Relaxed surfaces of Ga12O17 (C2/m)

Miller indices refer to the conventional cell with roughly a = 12.2 Å, b = 9.1 Å, c = 11.6 Å, beta = 103.8°. A slab's termination, or an adsorbate's site, needn't be the most stable one. Unless it was free, the lattice is the bulk crystal's, which may come from another functional.

A (100) slab with H2O added as an adsorbate (Ga48H2O69), relaxed in r2SCAN with the first 34 atoms held:
119
Lattice="8.9541 0 0 0 11.5709 0 0 0 24.245" pbc="T T F"
O 1.488 1.672 5.784
O 4.473 1.657 5.815
O 7.459 1.672 5.782
O 1.48 4.178 5.821
O 4.473 4.158 5.817
O 7.466 4.179 5.82
O 1.461 7.426 5.809
O 4.473 7.448 5.826
O 7.484 7.424 5.807
O 1.462 9.922 5.828
O 7.486 9.921 5.826
Ga 8.95 8.681 5.921
O 4.474 9.949 5.878
Ga 8.95 2.907 6.045
Ga 2.974 2.889 6.082
Ga 5.973 2.889 6.081
Ga 2.972 8.709 6.103
Ga 5.974 8.707 6.102
Ga 1.262 0.039 6.738
Ga 4.475 0.04 6.72
Ga 7.687 0.039 6.735
Ga 1.477 5.794 6.707
Ga 4.473 5.794 6.681
Ga 7.471 5.794 6.706
O 2.893 0.047 7.726
O 6.057 0.046 7.725
O 2.979 5.818 7.768
O 5.968 5.819 7.767
O 8.951 5.876 7.816
O 8.95 2.824 7.968
O 2.972 2.903 7.987
O 5.974 2.902 7.987
O 2.886 8.653 7.986
O 6.059 8.653 7.986
Ga 1.242 8.672 8.884
Ga 4.473 8.719 8.916
Ga 7.704 8.672 8.884
Ga 1.48 2.913 9.032
Ga 4.473 2.935 9.022
Ga 7.466 2.913 9.032
Ga 2.956 5.749 9.707
Ga 5.99 5.749 9.706
Ga 2.961 11.505 9.679
Ga 5.986 11.505 9.679
Ga 8.95 5.774 9.794
O 1.444 10.312 9.765
O 4.474 10.316 9.789
O 7.503 10.312 9.766
O 4.474 1.309 9.912
O 1.477 4.523 9.893
O 7.47 4.523 9.892
O 4.473 4.553 9.869
O 4.473 7.122 9.869
O 1.462 1.299 9.955
O 7.485 1.299 9.955
O 1.497 7.12 9.968
O 7.449 7.12 9.967
Ga 8.95 11.502 9.969
O 2.977 0.142 11.779
O 5.97 0.142 11.78
O 3.016 5.958 11.802
O 5.931 5.958 11.801
O 8.95 5.958 11.828
Ga 4.474 7.326 11.78
O 8.951 0.137 11.877
O 2.997 2.745 11.871
O 5.95 2.745 11.871
O 8.951 2.705 11.867
O 8.951 8.518 11.947
Ga 1.517 1.511 12.043
Ga 4.474 1.491 11.953
Ga 7.43 1.511 12.043
O 3.028 8.521 11.977
O 5.919 8.521 11.977
Ga 1.511 7.327 12.06
Ga 7.437 7.327 12.06
Ga 8.951 4.327 12.702
Ga 3.01 4.352 12.751
Ga 5.937 4.352 12.751
Ga 8.951 10.11 12.825
Ga 3.227 10.16 12.861
Ga 5.72 10.16 12.861
O 1.488 4.362 13.751
O 4.474 4.448 13.846
O 7.459 4.362 13.751
O 1.582 10.174 13.758
O 7.365 10.175 13.758
O 4.474 1.376 13.936
O 1.488 1.437 13.976
O 7.459 1.437 13.976
O 1.575 7.219 14.011
O 7.372 7.219 14.01
Ga 2.99 1.467 15.037
Ga 5.957 1.467 15.038
Ga 3.205 7.217 14.999
Ga 5.742 7.217 14.998
Ga 8.95 7.218 15.019
Ga 8.951 1.462 15.065
Ga 1.486 4.369 15.647
Ga 7.461 4.369 15.646
Ga 1.497 10.121 15.64
Ga 7.45 10.121 15.64
Ga 4.473 4.331 15.841
Ga 4.473 10.151 15.809
O 2.961 3.079 15.92
O 5.986 3.078 15.921
O 8.951 3.1 15.927
O 8.951 5.606 15.933
O 3.01 8.905 15.917
O 5.937 8.906 15.916
O 8.951 8.878 15.872
O 3.006 11.404 15.937
O 5.941 11.404 15.938
O 8.95 11.38 15.922
O 2.943 5.614 15.984
O 6.004 5.614 15.983
O 4.476 4.564 17.983
H 5.251 5.147 18.021
H 3.716 5.164 18.022

A (100) slab with H2O added as an adsorbate (Ga48H2O69), relaxed in r2SCAN with the first 34 atoms held:
119
Lattice="8.9541 0 0 0 11.5709 0 0 0 24.245" pbc="T T F"
O 1.488 1.672 5.784
O 4.473 1.657 5.815
O 7.459 1.672 5.782
O 1.48 4.178 5.821
O 4.473 4.158 5.817
O 7.466 4.179 5.82
O 1.461 7.426 5.809
O 4.473 7.448 5.826
O 7.484 7.424 5.807
O 1.462 9.922 5.828
O 7.486 9.921 5.826
Ga 8.95 8.681 5.921
O 4.474 9.949 5.878
Ga 8.95 2.907 6.045
Ga 2.974 2.889 6.082
Ga 5.973 2.889 6.081
Ga 2.972 8.709 6.103
Ga 5.974 8.707 6.102
Ga 1.262 0.039 6.738
Ga 4.475 0.04 6.72
Ga 7.687 0.039 6.735
Ga 1.477 5.794 6.707
Ga 4.473 5.794 6.681
Ga 7.471 5.794 6.706
O 2.893 0.047 7.726
O 6.057 0.046 7.725
O 2.979 5.818 7.768
O 5.968 5.819 7.767
O 8.951 5.876 7.816
O 8.95 2.824 7.968
O 2.972 2.903 7.987
O 5.974 2.902 7.987
O 2.886 8.653 7.986
O 6.059 8.653 7.986
Ga 1.241 8.671 8.883
Ga 4.473 8.723 8.914
Ga 7.704 8.672 8.883
Ga 1.479 2.911 9.032
Ga 4.473 2.935 9.023
Ga 7.467 2.911 9.032
Ga 2.955 5.752 9.703
Ga 5.992 5.752 9.702
Ga 2.96 11.506 9.681
Ga 5.988 11.506 9.68
Ga 8.95 5.773 9.797
O 1.443 10.311 9.765
O 4.474 10.317 9.79
O 7.504 10.31 9.767
O 4.474 1.308 9.911
O 1.477 4.521 9.896
O 7.469 4.521 9.896
O 4.474 4.553 9.871
O 4.473 7.123 9.863
O 1.457 1.298 9.955
O 7.49 1.298 9.955
O 1.492 7.118 9.966
O 7.455 7.119 9.966
Ga 8.95 11.501 9.97
O 2.971 0.144 11.776
O 5.976 0.144 11.777
O 3.012 5.962 11.792
O 5.935 5.963 11.793
O 8.95 5.954 11.841
Ga 4.473 7.335 11.77
O 8.951 0.134 11.884
O 2.994 2.737 11.863
O 5.954 2.737 11.862
O 8.95 2.701 11.887
Ga 1.517 1.503 12.048
Ga 4.474 1.482 11.952
Ga 7.43 1.503 12.048
O 3.021 8.517 11.973
O 5.926 8.517 11.974
O 8.951 8.513 11.964
Ga 1.511 7.327 12.067
Ga 7.435 7.327 12.067
Ga 8.95 4.324 12.723
Ga 2.991 4.35 12.714
Ga 5.957 4.35 12.714
Ga 8.951 10.109 12.836
Ga 3.245 10.158 12.86
Ga 5.702 10.158 12.861
O 1.497 4.36 13.761
O 4.474 4.448 13.781
O 7.45 4.361 13.762
O 1.593 10.172 13.759
O 7.355 10.172 13.76
O 4.474 1.372 13.942
O 1.494 1.438 13.988
O 7.453 1.439 13.988
O 1.584 7.218 14.026
O 7.364 7.219 14.026
Ga 3.208 7.237 15.024
Ga 5.74 7.236 15.024
Ga 8.951 7.221 15.023
Ga 2.995 1.454 15.051
Ga 5.951 1.455 15.052
Ga 8.95 1.466 15.069
Ga 1.499 10.124 15.635
Ga 7.448 10.123 15.635
Ga 1.498 4.372 15.663
Ga 4.474 4.354 15.699
Ga 7.45 4.372 15.664
O 2.991 3.081 15.927
O 5.956 3.082 15.928
O 8.951 3.104 15.936
O 8.951 5.606 15.938
O 8.951 8.881 15.874
O 8.95 11.381 15.922
O 2.983 5.594 15.977
O 5.965 5.594 15.978
O 2.982 8.896 15.986
O 5.966 8.894 15.988
O 2.992 11.408 15.979
O 5.954 11.409 15.98
Ga 4.473 10.169 16.116
H 3.694 9.256 18.233
H 5.231 9.254 18.248
O 4.464 9.84 18.161

A (100) slab with NH3 added as an adsorbate (Ga48H3NO68), relaxed in r2SCAN with the first 34 atoms held:
120
Lattice="8.9541 0 0 0 11.5709 0 0 0 24.245" pbc="T T F"
O 1.488 1.672 5.784
O 4.473 1.657 5.815
O 7.459 1.672 5.782
O 1.48 4.178 5.821
O 4.473 4.158 5.817
O 7.466 4.179 5.82
O 1.461 7.426 5.809
O 4.473 7.448 5.826
O 7.484 7.424 5.807
O 1.462 9.922 5.828
O 7.486 9.921 5.826
Ga 8.95 8.681 5.921
O 4.474 9.949 5.878
Ga 8.95 2.907 6.045
Ga 2.974 2.889 6.082
Ga 5.973 2.889 6.081
Ga 2.972 8.709 6.103
Ga 5.974 8.707 6.102
Ga 1.262 0.039 6.738
Ga 4.475 0.04 6.72
Ga 7.687 0.039 6.735
Ga 1.477 5.794 6.707
Ga 4.473 5.794 6.681
Ga 7.471 5.794 6.706
O 2.893 0.047 7.726
O 6.057 0.046 7.725
O 2.979 5.818 7.768
O 5.968 5.819 7.767
O 8.951 5.876 7.816
O 8.95 2.824 7.968
O 2.972 2.903 7.987
O 5.974 2.902 7.987
O 2.886 8.653 7.986
O 6.059 8.653 7.986
Ga 1.241 8.67 8.882
Ga 4.473 8.723 8.913
Ga 7.704 8.671 8.883
Ga 1.479 2.912 9.032
Ga 4.473 2.936 9.023
Ga 7.467 2.911 9.032
Ga 2.954 5.753 9.704
Ga 5.992 5.753 9.703
Ga 2.959 11.505 9.681
Ga 5.987 11.505 9.681
Ga 8.95 5.774 9.797
O 1.442 10.31 9.765
O 4.473 10.317 9.791
O 7.503 10.31 9.767
O 4.473 1.308 9.91
O 1.477 4.521 9.897
O 7.469 4.521 9.896
O 4.473 4.554 9.871
O 4.473 7.123 9.863
O 1.455 1.298 9.953
O 7.49 1.298 9.954
O 1.491 7.118 9.966
O 7.455 7.118 9.966
Ga 8.95 11.501 9.97
O 2.968 0.145 11.774
O 5.976 0.145 11.774
O 3.01 5.963 11.793
O 5.935 5.962 11.793
O 8.95 5.954 11.843
Ga 4.473 7.337 11.771
O 8.95 0.133 11.883
O 2.994 2.737 11.861
O 5.952 2.737 11.862
O 8.95 2.702 11.885
Ga 1.516 1.503 12.045
Ga 4.473 1.48 11.951
Ga 7.429 1.503 12.045
O 3.019 8.516 11.975
O 5.927 8.517 11.975
O 8.95 8.513 11.969
Ga 1.511 7.327 12.071
Ga 7.435 7.327 12.07
Ga 2.99 4.35 12.713
Ga 5.956 4.35 12.713
Ga 8.95 4.323 12.722
Ga 8.949 10.11 12.839
Ga 3.246 10.159 12.862
Ga 5.697 10.159 12.862
O 1.497 4.358 13.762
O 4.473 4.445 13.781
O 7.449 4.358 13.762
O 1.592 10.177 13.763
O 7.352 10.178 13.761
O 4.473 1.367 13.941
O 1.492 1.44 13.986
O 7.455 1.441 13.985
O 1.582 7.216 14.03
O 7.362 7.216 14.03
Ga 2.994 1.449 15.048
Ga 5.953 1.449 15.047
Ga 3.206 7.24 15.033
Ga 5.738 7.24 15.032
Ga 8.949 7.221 15.026
Ga 8.95 1.464 15.068
Ga 1.502 10.122 15.637
Ga 7.441 10.122 15.635
Ga 1.498 4.371 15.663
Ga 4.473 4.353 15.696
Ga 7.447 4.371 15.662
O 2.993 3.076 15.933
O 5.954 3.075 15.934
O 8.95 3.101 15.941
O 8.949 5.604 15.941
O 8.949 8.882 15.876
O 8.951 11.382 15.932
O 2.984 5.589 15.98
O 5.961 5.589 15.981
O 2.983 8.899 15.989
O 5.956 8.9 15.984
O 2.984 11.419 16.001
O 5.959 11.42 16
Ga 4.467 10.148 16.185
N 4.515 10.203 18.237
H 5.167 10.926 18.521
H 4.837 9.311 18.596
H 3.606 10.414 18.634

A (100) slab with NH3 added as an adsorbate (Ga48H3NO68), relaxed in r2SCAN with the first 34 atoms held:
120
Lattice="8.9541 0 0 0 11.5709 0 0 0 24.245" pbc="T T F"
O 1.488 1.672 5.784
O 4.473 1.657 5.815
O 7.459 1.672 5.782
O 1.48 4.178 5.821
O 4.473 4.158 5.817
O 7.466 4.179 5.82
O 1.461 7.426 5.809
O 4.473 7.448 5.826
O 7.484 7.424 5.807
O 1.462 9.922 5.828
O 7.486 9.921 5.826
Ga 8.95 8.681 5.921
O 4.474 9.949 5.878
Ga 8.95 2.907 6.045
Ga 2.974 2.889 6.082
Ga 5.973 2.889 6.081
Ga 2.972 8.709 6.103
Ga 5.974 8.707 6.102
Ga 1.262 0.039 6.738
Ga 4.475 0.04 6.72
Ga 7.687 0.039 6.735
Ga 1.477 5.794 6.707
Ga 4.473 5.794 6.681
Ga 7.471 5.794 6.706
O 2.893 0.047 7.726
O 6.057 0.046 7.725
O 2.979 5.818 7.768
O 5.968 5.819 7.767
O 8.951 5.876 7.816
O 8.95 2.824 7.968
O 2.972 2.903 7.987
O 5.974 2.902 7.987
O 2.886 8.653 7.986
O 6.059 8.653 7.986
Ga 1.241 8.671 8.879
Ga 4.473 8.721 8.915
Ga 7.706 8.674 8.878
Ga 1.48 2.908 9.035
Ga 4.473 2.936 9.024
Ga 7.466 2.911 9.034
Ga 2.956 5.756 9.703
Ga 5.99 5.757 9.704
Ga 2.96 11.499 9.681
Ga 5.986 11.502 9.675
Ga 8.952 5.773 9.795
O 1.446 10.306 9.767
O 4.474 10.315 9.788
O 7.502 10.309 9.766
O 4.469 1.304 9.908
O 1.479 4.523 9.892
O 7.468 4.525 9.891
O 4.472 4.555 9.87
O 4.47 7.128 9.872
O 1.462 1.291 9.955
O 7.49 1.293 9.954
O 1.495 7.124 9.967
O 7.455 7.126 9.966
Ga 8.952 11.491 9.981
O 2.974 0.131 11.798
O 5.964 0.141 11.774
O 2.99 2.738 11.841
O 5.955 2.741 11.833
O 3.01 5.968 11.788
O 5.935 5.968 11.784
O 8.951 5.958 11.827
Ga 4.47 7.336 11.787
O 0.006 0.131 11.889
Ga 4.472 1.488 11.942
O 8.952 2.708 11.862
Ga 1.514 1.505 12.041
Ga 7.432 1.509 12.032
O 0.007 8.53 11.964
O 3.027 8.532 12.009
O 5.916 8.529 11.97
Ga 1.509 7.332 12.062
Ga 7.442 7.342 12.051
Ga 2.99 4.349 12.7
Ga 5.959 4.35 12.697
Ga 8.95 4.327 12.708
Ga 0.03 10.114 12.873
Ga 3.198 10.165 12.92
Ga 5.721 10.164 12.851
O 1.497 4.356 13.746
O 7.45 4.356 13.747
O 7.365 10.183 13.741
O 4.474 4.434 13.765
O 4.478 1.402 13.916
O 1.578 10.184 13.86
O 1.489 1.457 13.976
O 7.451 1.461 13.96
O 1.574 7.201 14.009
O 7.37 7.204 13.993
Ga 2.999 1.473 15.024
Ga 5.955 1.47 15.028
Ga 8.941 1.47 15.05
Ga 3.217 7.219 14.975
Ga 5.741 7.216 14.977
Ga 8.944 7.224 15.006
Ga 1.497 4.376 15.647
Ga 7.442 10.121 15.613
Ga 4.475 4.357 15.685
Ga 7.453 4.374 15.65
Ga 4.486 10.149 15.715
Ga 1.493 10.129 15.82
O 2.99 3.085 15.925
O 5.958 3.082 15.925
O 8.95 3.104 15.928
O 8.952 5.607 15.925
O 3.054 8.891 15.883
O 5.94 8.902 15.884
O 8.91 8.865 15.872
O 3.056 11.431 15.932
O 5.943 11.407 15.918
O 8.898 11.41 15.925
O 2.985 5.594 15.955
O 5.967 5.592 15.955
N 1.517 10.088 17.929
H 1.806 9.166 18.234
H 0.601 10.294 18.308
H 2.175 10.775 18.279

A (100) slab with NH3 added as an adsorbate (Ga48H3NO68), relaxed in r2SCAN with the first 34 atoms held:
120
Lattice="8.9541 0 0 0 11.5709 0 0 0 24.245" pbc="T T F"
O 1.488 1.672 5.784
O 4.473 1.657 5.815
O 7.459 1.672 5.782
O 1.48 4.178 5.821
O 4.473 4.158 5.817
O 7.466 4.179 5.82
O 1.461 7.426 5.809
O 4.473 7.448 5.826
O 7.484 7.424 5.807
O 1.462 9.922 5.828
O 7.486 9.921 5.826
Ga 8.95 8.681 5.921
O 4.474 9.949 5.878
Ga 8.95 2.907 6.045
Ga 2.974 2.889 6.082
Ga 5.973 2.889 6.081
Ga 2.972 8.709 6.103
Ga 5.974 8.707 6.102
Ga 1.262 0.039 6.738
Ga 4.475 0.04 6.72
Ga 7.687 0.039 6.735
Ga 1.477 5.794 6.707
Ga 4.473 5.794 6.681
Ga 7.471 5.794 6.706
O 2.893 0.047 7.726
O 6.057 0.046 7.725
O 2.979 5.818 7.768
O 5.968 5.819 7.767
O 8.951 5.876 7.816
O 8.95 2.824 7.968
O 2.972 2.903 7.987
O 5.974 2.902 7.987
O 2.886 8.653 7.986
O 6.059 8.653 7.986
Ga 1.242 8.669 8.885
Ga 4.472 8.72 8.916
Ga 7.707 8.672 8.881
Ga 1.48 2.911 9.031
Ga 4.473 2.938 9.022
Ga 7.466 2.914 9.031
Ga 2.956 5.749 9.708
Ga 5.991 5.757 9.699
Ga 2.96 11.506 9.678
Ga 5.987 11.504 9.68
Ga 8.952 5.766 9.804
O 1.445 10.311 9.766
O 4.473 10.317 9.789
O 7.504 10.311 9.765
O 4.469 1.31 9.909
O 1.479 4.521 9.89
O 7.466 4.524 9.892
O 4.476 4.555 9.869
O 4.47 7.123 9.87
O 1.46 1.3 9.955
O 7.491 1.3 9.953
O 1.495 7.117 9.969
O 7.458 7.12 9.967
Ga 8.952 11.502 9.964
O 2.976 0.143 11.778
O 5.969 0.14 11.772
O 5.954 2.735 11.837
O 0.004 5.946 11.846
O 3.007 5.958 11.807
O 5.937 5.969 11.783
Ga 4.471 7.328 11.784
O 8.95 0.141 11.876
Ga 4.469 1.494 11.945
O 0.001 2.718 11.894
O 2.986 2.749 11.876
O 8.952 8.518 11.945
Ga 1.513 1.515 12.046
Ga 7.435 1.514 12.036
O 3.026 8.523 11.976
O 5.919 8.524 11.971
Ga 1.51 7.325 12.062
Ga 7.439 7.329 12.055
Ga 5.956 4.349 12.684
Ga 0.023 4.329 12.773
Ga 2.96 4.354 12.766
Ga 8.95 10.111 12.82
Ga 3.227 10.162 12.857
Ga 5.721 10.161 12.853
O 7.436 4.359 13.747
O 4.486 4.436 13.766
O 1.581 10.177 13.754
O 7.365 10.177 13.755
O 4.477 1.373 13.923
O 1.495 4.358 13.852
O 1.489 1.435 13.984
O 7.448 1.435 13.969
O 1.577 7.227 14.015
O 7.37 7.225 14.004
Ga 2.998 1.471 15.03
Ga 5.952 1.471 15.036
Ga 3.217 7.228 14.983
Ga 5.742 7.225 14.989
Ga 8.947 7.221 15.012
Ga 8.94 1.467 15.055
Ga 7.44 4.373 15.639
Ga 1.496 10.124 15.632
Ga 7.451 10.124 15.635
Ga 4.482 4.359 15.673
Ga 4.473 10.153 15.799
O 3.034 3.066 15.94
O 5.956 3.083 15.929
O 8.898 3.084 15.938
Ga 1.49 4.381 15.856
O 8.91 5.626 15.941
O 3.009 8.91 15.915
O 5.94 8.911 15.915
O 8.952 8.881 15.872
O 3.005 11.41 15.941
O 5.941 11.41 15.943
O 8.949 11.384 15.924
O 3.025 5.617 15.956
O 5.964 5.598 15.959
N 1.502 4.344 17.972
H 1.961 3.495 18.279
H 2.025 5.144 18.305
H 0.567 4.384 18.355

A (100) slab with NH3 added as an adsorbate (Ga48H3NO68), relaxed in r2SCAN with the first 34 atoms held:
120
Lattice="8.9541 0 0 0 11.5709 0 0 0 24.245" pbc="T T F"
O 1.488 1.672 5.784
O 4.473 1.657 5.815
O 7.459 1.672 5.782
O 1.48 4.178 5.821
O 4.473 4.158 5.817
O 7.466 4.179 5.82
O 1.461 7.426 5.809
O 4.473 7.448 5.826
O 7.484 7.424 5.807
O 1.462 9.922 5.828
O 7.486 9.921 5.826
Ga 8.95 8.681 5.921
O 4.474 9.949 5.878
Ga 8.95 2.907 6.045
Ga 2.974 2.889 6.082
Ga 5.973 2.889 6.081
Ga 2.972 8.709 6.103
Ga 5.974 8.707 6.102
Ga 1.262 0.039 6.738
Ga 4.475 0.04 6.72
Ga 7.687 0.039 6.735
Ga 1.477 5.794 6.707
Ga 4.473 5.794 6.681
Ga 7.471 5.794 6.706
O 2.893 0.047 7.726
O 6.057 0.046 7.725
O 2.979 5.818 7.768
O 5.968 5.819 7.767
O 8.951 5.876 7.816
O 8.95 2.824 7.968
O 2.972 2.903 7.987
O 5.974 2.902 7.987
O 2.886 8.653 7.986
O 6.059 8.653 7.986
Ga 1.242 8.671 8.883
Ga 4.473 8.725 8.913
Ga 7.705 8.672 8.882
Ga 1.479 2.911 9.033
Ga 4.473 2.936 9.023
Ga 7.467 2.914 9.03
Ga 2.951 5.752 9.705
Ga 5.989 5.755 9.701
Ga 2.964 11.507 9.682
Ga 5.992 11.505 9.682
Ga 8.947 5.774 9.799
O 1.448 10.309 9.766
O 4.476 10.318 9.789
O 7.509 10.313 9.762
O 4.48 1.31 9.911
O 1.475 4.52 9.898
O 7.466 4.522 9.898
O 4.472 4.554 9.872
O 4.468 7.123 9.86
O 1.464 1.298 9.954
O 7.499 1.302 9.954
O 1.485 7.117 9.968
O 7.451 7.12 9.965
Ga 0.004 11.5 9.971
O 2.977 0.147 11.78
O 5.988 0.148 11.769
O 3.006 5.96 11.797
O 5.927 5.969 11.79
O 8.941 5.956 11.845
Ga 4.459 7.342 11.765
O 0.006 0.133 11.884
O 0.018 2.705 11.879
O 3.017 2.731 11.875
O 5.966 2.739 11.875
Ga 4.492 1.474 11.953
Ga 7.449 1.507 12.032
O 3.002 8.511 11.966
O 5.914 8.521 11.977
O 8.929 8.517 11.973
Ga 1.534 1.502 12.054
Ga 1.495 7.329 12.071
Ga 7.418 7.332 12.067
Ga 0 4.323 12.725
Ga 2.996 4.347 12.719
Ga 5.96 4.362 12.712
Ga 8.932 10.113 12.846
Ga 3.243 10.152 12.864
Ga 5.674 10.166 12.87
O 1.501 4.351 13.763
O 4.48 4.447 13.786
O 7.451 4.374 13.765
O 1.584 10.131 13.758
O 7.331 10.222 13.774
O 4.539 1.337 13.968
O 1.541 1.42 13.992
O 7.51 1.466 13.968
O 1.547 7.206 14.031
O 7.32 7.241 14.032
Ga 6.025 1.581 15.019
Ga 3.151 7.2 15.049
Ga 8.911 7.217 15.025
Ga 5.689 7.286 15.021
Ga 3.044 1.386 15.063
Ga 0.043 1.457 15.073
Ga 1.474 10.09 15.633
Ga 7.455 10.142 15.642
Ga 1.496 4.326 15.664
Ga 4.469 4.371 15.704
Ga 7.449 4.427 15.669
O 3.02 3.033 15.918
O 0.003 3.099 15.934
O 8.948 5.605 15.94
O 8.885 8.873 15.872
O 5.861 9.025 15.904
O 3.028 11.303 15.926
O 0.061 11.369 15.909
O 5.975 3.152 15.953
O 2.96 5.551 15.984
O 5.944 5.648 15.968
O 6.31 0.109 16.143
O 2.817 8.763 16.127
Ga 4.257 9.902 16.489
H 5.851 11.547 17.039
N 4.865 10.657 18.099
H 4.153 11.146 18.627
H 5.343 10.024 18.727

A (100) slab with NH3 added as an adsorbate (Ga48H3NO68), relaxed in r2SCAN with the first 34 atoms held:
120
Lattice="8.9541 0 0 0 11.5709 0 0 0 24.245" pbc="T T F"
O 1.488 1.672 5.784
O 4.473 1.657 5.815
O 7.459 1.672 5.782
O 1.48 4.178 5.821
O 4.473 4.158 5.817
O 7.466 4.179 5.82
O 1.461 7.426 5.809
O 4.473 7.448 5.826
O 7.484 7.424 5.807
O 1.462 9.922 5.828
O 7.486 9.921 5.826
Ga 8.95 8.681 5.921
O 4.474 9.949 5.878
Ga 8.95 2.907 6.045
Ga 2.974 2.889 6.082
Ga 5.973 2.889 6.081
Ga 2.972 8.709 6.103
Ga 5.974 8.707 6.102
Ga 1.262 0.039 6.738
Ga 4.475 0.04 6.72
Ga 7.687 0.039 6.735
Ga 1.477 5.794 6.707
Ga 4.473 5.794 6.681
Ga 7.471 5.794 6.706
O 2.893 0.047 7.726
O 6.057 0.046 7.725
O 2.979 5.818 7.768
O 5.968 5.819 7.767
O 8.951 5.876 7.816
O 8.95 2.824 7.968
O 2.972 2.903 7.987
O 5.974 2.902 7.987
O 2.886 8.653 7.986
O 6.059 8.653 7.986
Ga 1.241 8.671 8.883
Ga 4.473 8.723 8.914
Ga 7.704 8.671 8.883
Ga 1.479 2.911 9.032
Ga 4.473 2.936 9.023
Ga 7.467 2.911 9.032
Ga 2.954 5.753 9.703
Ga 5.992 5.753 9.702
Ga 2.96 11.505 9.681
Ga 5.988 11.506 9.68
Ga 8.95 5.773 9.797
O 1.443 10.31 9.765
O 4.474 10.317 9.79
O 7.504 10.31 9.766
O 4.474 1.308 9.91
O 1.477 4.521 9.896
O 7.469 4.521 9.896
O 4.473 4.554 9.871
O 4.473 7.123 9.864
O 1.456 1.298 9.953
O 7.491 1.298 9.953
O 1.492 7.118 9.967
O 7.455 7.118 9.967
Ga 8.95 11.501 9.969
O 2.97 0.144 11.774
O 5.977 0.145 11.774
O 3.011 5.962 11.794
O 5.935 5.962 11.793
O 8.95 5.953 11.843
Ga 4.473 7.336 11.771
O 8.95 0.134 11.882
O 2.994 2.736 11.861
O 5.953 2.736 11.862
O 8.951 2.702 11.884
Ga 1.517 1.503 12.045
Ga 4.473 1.481 11.951
Ga 7.43 1.503 12.045
O 3.02 8.516 11.974
O 5.927 8.516 11.974
O 8.95 8.512 11.968
Ga 1.512 7.327 12.07
Ga 7.435 7.326 12.07
Ga 2.99 4.349 12.713
Ga 5.957 4.349 12.713
Ga 8.951 4.323 12.722
Ga 8.95 10.11 12.837
Ga 3.249 10.158 12.861
Ga 5.698 10.158 12.861
O 1.497 4.358 13.762
O 4.474 4.442 13.782
O 7.45 4.358 13.762
O 1.593 10.177 13.758
O 7.353 10.177 13.759
O 4.473 1.369 13.942
O 1.493 1.44 13.986
O 7.455 1.441 13.986
O 1.584 7.217 14.03
O 7.363 7.217 14.03
Ga 2.993 1.449 15.049
Ga 5.953 1.45 15.048
Ga 3.208 7.24 15.032
Ga 5.738 7.239 15.03
Ga 8.951 7.222 15.025
Ga 8.951 1.464 15.067
Ga 1.503 10.122 15.633
Ga 7.443 10.122 15.634
Ga 1.498 4.371 15.662
Ga 4.473 4.353 15.696
Ga 7.449 4.371 15.662
O 2.991 3.076 15.933
O 5.955 3.076 15.934
O 8.951 3.1 15.941
O 8.951 5.605 15.94
O 8.95 8.883 15.873
O 8.95 11.382 15.929
O 2.983 5.589 15.979
O 5.965 5.59 15.98
O 2.983 8.899 15.985
O 5.962 8.898 15.985
O 2.983 11.418 15.998
O 5.962 11.419 15.998
Ga 4.472 10.145 16.186
N 4.492 10.182 18.24
H 5.175 10.866 18.549
H 4.745 9.273 18.609
H 3.583 10.446 18.602
